Relaxed structures: I41/amd Sn(101) on R-3m PtTe(0001)

4 cells of Sn(101) on 6 of PtTe(0001), with [10-1] along [10-10]; the film is strained by +3.2% and +1.8% in the plane and −2.1% along its normal. The learned potential PET-MAD placed the film on the substrate, for up to three pairs of terminations. DFT then relaxed up to 6 Å on each side of the interface, with the rest of the substrate held and the rest of the film rigid, and the same atoms of each slab alone.

The interface (Pt24Sn40Te24), relaxed in r2SCAN+rVV10:
88
Lattice="0 6.8589 0 -11.8799 0 0 0 0 38.4" pbc="T T F"
Te -9.905 3.427 6.869
Te -5.946 3.427 6.869
Te -1.986 3.427 6.869
Te -7.925 6.856 6.869
Te -3.966 6.856 6.869
Te -0.006 6.856 6.869
Pt -7.925 2.284 8.104
Pt -3.965 2.284 8.104
Pt -0.005 2.284 8.104
Pt -9.905 5.713 8.104
Pt -5.945 5.713 8.104
Pt -1.985 5.713 8.104
Pt -9.904 1.142 9.591
Pt -5.944 1.142 9.591
Pt -1.984 1.142 9.591
Pt -7.924 4.571 9.591
Pt -3.964 4.571 9.591
Pt -0.004 4.571 9.591
Te -7.924 0 10.844
Te -3.964 0 10.844
Te -0.004 0 10.844
Te -9.903 3.43 10.844
Te -5.944 3.43 10.844
Te -1.984 3.43 10.844
Te -7.928 2.242 13.488
Te -0.006 2.239 13.473
Te -3.958 2.261 13.501
Te -9.893 5.668 13.473
Te -5.94 5.691 13.501
Te -1.971 5.671 13.487
Pt -9.906 1.102 14.75
Pt -5.94 1.134 14.765
Pt -1.981 1.107 14.754
Pt -11.872 4.532 14.75
Pt -7.917 4.537 14.754
Pt -3.959 4.563 14.764
Pt -3.961 0.005 16.236
Pt -9.883 3.394 16.224
Pt -5.938 3.434 16.237
Pt -1.987 3.42 16.212
Pt -0.015 6.823 16.225
Pt -7.912 6.851 16.212
Te -0.013 2.258 17.416
Te -9.884 5.687 17.418
Te -7.893 2.253 17.481
Te -3.942 2.278 17.482
Te -5.955 5.708 17.48
Te -2.007 5.683 17.479
Sn -0.453 2.057 20.407
Sn -9.416 5.485 20.407
Sn -6.486 2.079 20.496
Sn -3.378 5.505 20.489
Sn -3.459 1.643 20.61
Sn -6.407 5.075 20.606
Sn -9.418 1.578 20.85
Sn -0.449 5.008 20.855
Sn -6.404 0.188 23.058
Sn -0.491 0.264 23.141
Sn -3.464 3.62 23.06
Sn -9.377 3.693 23.14
Sn -6.412 3.263 23.531
Sn -0.489 3.36 23.509
Sn -3.457 6.696 23.529
Sn -9.379 6.789 23.508
Sn -9.39 2.05 25.755
Sn -3.45 2.05 25.755
Sn -6.42 5.479 25.755
Sn -0.48 5.479 25.755
Sn -6.422 1.634 26.411
Sn -0.482 1.634 26.411
Sn -9.392 5.063 26.411
Sn -3.452 5.063 26.411
Sn -9.392 0.385 28.623
Sn -3.452 0.385 28.623
Sn -6.422 3.814 28.623
Sn -0.482 3.814 28.623
Sn -6.423 0.034 29.078
Sn -0.483 0.034 29.078
Sn -9.393 3.463 29.078
Sn -3.453 3.463 29.078
Sn -6.415 2.201 31.259
Sn -0.474 2.201 31.259
Sn -9.384 5.63 31.259
Sn -3.445 5.63 31.259
Sn -9.388 1.712 31.597
Sn -3.448 1.712 31.597
Sn -6.418 5.142 31.597
Sn -0.478 5.142 31.597

The strained slab of I41/amd Sn(101) alone (Sn40), relaxed in r2SCAN+rVV10:
40
Lattice="0 6.8589 0 -11.8799 0 0 0 0 25.6" pbc="T T F"
Sn -6.426 2.119 7.252
Sn -0.486 2.119 7.252
Sn -9.396 5.548 7.252
Sn -3.456 5.548 7.252
Sn -9.395 1.643 7.497
Sn -3.455 1.643 7.496
Sn -6.425 5.073 7.497
Sn -0.485 5.072 7.496
Sn -6.426 0.292 9.793
Sn -0.486 0.291 9.793
Sn -9.396 3.721 9.792
Sn -3.456 3.721 9.792
Sn -6.426 3.389 10.187
Sn -0.486 3.389 10.187
Sn -9.396 6.818 10.188
Sn -3.456 6.818 10.188
Sn -9.395 2.114 12.471
Sn -3.455 2.114 12.471
Sn -6.425 5.544 12.471
Sn -0.485 5.544 12.471
Sn -6.427 1.698 13.127
Sn -0.487 1.698 13.127
Sn -9.398 5.128 13.127
Sn -3.458 5.128 13.127
Sn -9.398 0.45 15.34
Sn -3.458 0.45 15.34
Sn -6.428 3.879 15.34
Sn -0.488 3.879 15.34
Sn -6.429 0.098 15.794
Sn -0.489 0.098 15.794
Sn -9.399 3.527 15.794
Sn -3.459 3.527 15.794
Sn -6.42 2.265 17.976
Sn -0.48 2.265 17.976
Sn -9.39 5.695 17.976
Sn -3.45 5.695 17.976
Sn -9.393 1.777 18.313
Sn -3.453 1.777 18.313
Sn -6.423 5.206 18.313
Sn -0.483 5.206 18.313
